Relaxed structures from a DFT study of a neutral N atom on Si's site in H-covered Si(110)

They can include metastable forms and reference structures, such as a clean host or a free molecule. Learned potentials proposed many of the starting structures, and made any amorphous part.

A slab (H24NSi107, net moment 1 μB), relaxed in r2SCAN+rVV10 with the first 24 atoms held:
132
Lattice="11.5311 0 0 0 10.8716 0 0 0 30" pbc="T T F"
H 0 0.499 6
H 3.844 0.499 6
H 7.687 0.499 6
H 1.922 3.578 6
H 5.766 3.578 6
H 9.609 3.578 6
H 0 5.934 6
H 3.844 5.934 6
H 7.687 5.934 6
H 1.922 9.014 6
H 5.766 9.014 6
H 9.609 9.014 6
Si 0 1.359 7.217
Si 3.844 1.359 7.217
Si 7.687 1.359 7.217
Si 1.922 2.718 7.217
Si 5.766 2.718 7.217
Si 9.609 2.718 7.217
Si 0 6.795 7.217
Si 3.844 6.795 7.217
Si 7.687 6.795 7.217
Si 1.922 8.154 7.217
Si 5.766 8.154 7.217
Si 9.609 8.154 7.217
Si 1.921 4.078 9.13
Si 5.765 4.079 9.13
Si 9.61 4.078 9.13
Si 0 5.436 9.131
Si 3.843 5.436 9.131
Si 7.688 5.436 9.131
Si 1.922 9.513 9.131
Si 5.766 9.512 9.13
Si 9.609 9.513 9.131
Si 0 10.871 9.131
Si 3.844 10.87 9.128
Si 7.687 10.87 9.128
Si 3.844 1.36 11.044
Si 7.687 1.36 11.044
Si 1.921 2.717 11.048
Si 5.765 2.718 11.047
Si 9.61 2.717 11.048
Si 5.766 8.153 11.049
Si 0 1.358 11.051
Si 0 6.796 11.05
Si 3.843 6.795 11.052
Si 7.688 6.795 11.052
Si 1.921 8.155 11.053
Si 9.61 8.154 11.053
Si 0 0.001 12.975
Si 3.843 0.002 12.964
Si 7.688 0.002 12.964
Si 1.92 4.074 12.97
Si 5.765 4.077 12.97
Si 9.611 4.074 12.97
Si 0 5.434 12.97
Si 3.842 5.434 12.974
Si 7.689 5.434 12.974
Si 1.922 9.514 12.976
Si 5.765 9.514 12.968
Si 9.609 9.514 12.976
Si 0 1.352 14.904
Si 3.842 1.364 14.88
Si 7.689 1.364 14.88
Si 1.917 2.721 14.895
Si 5.765 2.721 14.891
Si 9.614 2.721 14.895
Si 0 6.792 14.892
Si 3.842 6.795 14.895
Si 7.689 6.795 14.896
Si 1.919 8.151 14.898
Si 5.765 8.151 14.887
Si 9.611 8.151 14.898
Si 1.916 4.085 16.815
Si 5.765 4.094 16.808
Si 9.615 4.085 16.815
Si 3.839 5.443 16.823
Si 7.692 5.443 16.823
Si 0 5.457 16.829
Si 1.925 9.5 16.826
Si 5.766 9.508 16.805
Si 9.606 9.5 16.826
Si 0 10.861 16.829
Si 3.839 10.861 16.785
Si 7.692 10.862 16.785
Si 0 1.361 18.744
Si 3.838 1.351 18.692
Si 7.693 1.35 18.692
Si 1.92 2.722 18.73
Si 5.765 2.689 18.69
Si 9.61 2.722 18.731
Si 0 6.838 18.75
Si 5.766 8.147 18.728
Si 3.858 6.776 18.765
Si 7.673 6.775 18.766
Si 1.944 8.176 18.779
Si 9.586 8.175 18.779
Si 3.887 0.051 20.644
Si 7.645 0.051 20.645
Si 1.908 4.095 20.641
Si 9.622 4.094 20.642
Si -0.001 5.461 20.646
Si 5.766 9.516 20.635
Si 0 0.036 20.692
Si 5.764 3.956 20.652
Si 3.871 5.376 20.681
Si 7.658 5.375 20.683
Si 1.942 9.568 20.702
Si 9.589 9.568 20.702
N 5.76 2.713 22.076
Si 4.106 1.665 22.335
Si 7.426 1.666 22.334
Si 2.003 2.735 22.54
Si 9.529 2.734 22.541
Si 5.765 8.152 22.549
Si 0.001 1.428 22.588
Si 0 6.82 22.563
Si 3.856 6.79 22.563
Si 7.675 6.79 22.563
Si 1.937 8.148 22.577
Si 9.593 8.147 22.577
H 5.761 3.295 22.927
H 4.475 1.036 23.635
H 7.054 1.039 23.634
H 2.033 3.624 23.744
H 9.499 3.622 23.745
H 0.002 0.553 23.8
H 0 5.945 23.776
H 3.874 5.948 23.801
H 7.656 5.949 23.802
H 1.965 8.982 23.818
H 5.765 9.02 23.767
H 9.565 8.982 23.818

A slab (H24NSi107, net moment 1 μB), relaxed in r2SCAN+rVV10 with the first 24 atoms held:
132
Lattice="11.5311 0 0 0 10.8716 0 0 0 30" pbc="T T F"
H 0 0.499 6
H 3.844 0.499 6
H 7.687 0.499 6
H 1.922 3.578 6
H 5.766 3.578 6
H 9.609 3.578 6
H 0 5.934 6
H 3.844 5.934 6
H 7.687 5.934 6
H 1.922 9.014 6
H 5.766 9.014 6
H 9.609 9.014 6
Si 0 1.359 7.217
Si 3.844 1.359 7.217
Si 7.687 1.359 7.217
Si 1.922 2.718 7.217
Si 5.766 2.718 7.217
Si 9.609 2.718 7.217
Si 0 6.795 7.217
Si 3.844 6.795 7.217
Si 7.687 6.795 7.217
Si 1.922 8.154 7.217
Si 5.766 8.154 7.217
Si 9.609 8.154 7.217
Si 3.844 0 9.131
Si 7.687 0 9.131
Si 1.921 4.078 9.129
Si 5.765 4.075 9.136
Si 9.61 4.078 9.129
Si 0 5.435 9.13
Si 3.844 5.433 9.127
Si 7.687 5.433 9.127
Si 1.923 9.513 9.131
Si 5.766 9.514 9.13
Si 9.609 9.513 9.131
Si 0 10.87 9.13
Si 0 1.359 11.049
Si 1.92 2.719 11.048
Si 9.611 2.719 11.048
Si 0 6.796 11.048
Si 3.844 6.792 11.044
Si 7.687 6.792 11.044
Si 5.765 8.151 11.046
Si 3.843 1.361 11.051
Si 7.688 1.361 11.051
Si 5.765 2.718 11.063
Si 1.923 8.153 11.051
Si 9.608 8.153 11.05
Si 3.845 0 12.97
Si 7.686 0 12.97
Si 1.916 4.075 12.97
Si 5.765 4.074 12.993
Si 9.615 4.075 12.97
Si 0 5.445 12.973
Si 3.842 5.431 12.962
Si 7.689 5.431 12.962
Si 1.923 9.513 12.972
Si 5.765 9.512 12.964
Si 9.608 9.513 12.972
Si 0 10.869 12.969
Si 0 1.336 14.903
Si 3.844 1.358 14.893
Si 7.687 1.358 14.892
Si 1.916 2.708 14.887
Si 5.765 2.712 14.927
Si 9.615 2.708 14.887
Si 0 6.807 14.897
Si 3.842 6.797 14.871
Si 7.689 6.797 14.871
Si 1.931 8.164 14.9
Si 5.765 8.154 14.884
Si 9.601 8.164 14.9
Si 3.87 0.033 16.832
Si 7.661 0.032 16.831
Si 1.919 4.063 16.806
Si 5.766 4.091 16.849
Si 9.611 4.063 16.806
Si 0 5.43 16.804
Si 3.841 5.432 16.779
Si 7.69 5.432 16.779
Si 1.957 9.506 16.84
Si 5.765 9.516 16.804
Si 9.574 9.505 16.84
Si 0 10.825 16.822
Si 0 1.309 18.734
Si 1.911 2.679 18.714
Si 9.62 2.679 18.714
Si 3.883 6.73 18.728
Si 7.646 6.729 18.727
Si 0 6.799 18.718
Si 5.765 8.141 18.712
Si 3.89 1.412 18.763
Si 7.642 1.411 18.762
Si 1.954 8.115 18.753
Si 9.576 8.114 18.753
Si 5.767 2.883 18.882
N 5.77 4.07 20.412
Si 4.052 5.21 20.528
Si 7.476 5.207 20.526
Si 1.965 4.069 20.59
Si 9.564 4.068 20.59
Si -0.001 5.413 20.598
Si 5.765 9.488 20.647
Si 3.856 10.867 20.644
Si 7.675 10.866 20.644
Si 1.944 9.482 20.668
Si 9.586 9.481 20.668
Si 0 10.82 20.665
Si 5.767 3.045 21.972
Si 3.949 1.581 22.372
Si 7.583 1.58 22.373
Si 3.916 6.613 22.428
Si 7.611 6.611 22.427
Si 0 1.363 22.542
Si 1.915 2.729 22.509
Si 9.617 2.728 22.509
Si -0.001 6.74 22.524
Si 1.987 7.993 22.488
Si 5.765 8.048 22.509
Si 9.541 7.991 22.487
H 5.767 4.07 23.053
H 4.313 0.946 23.677
H 7.22 0.943 23.678
H 1.926 3.604 23.721
H 9.605 3.604 23.72
H 3.895 5.805 23.686
H 7.634 5.804 23.685
H -0.001 5.856 23.73
H 0 0.527 23.782
H 2.118 8.777 23.758
H 9.407 8.774 23.757
H 5.766 8.852 23.769
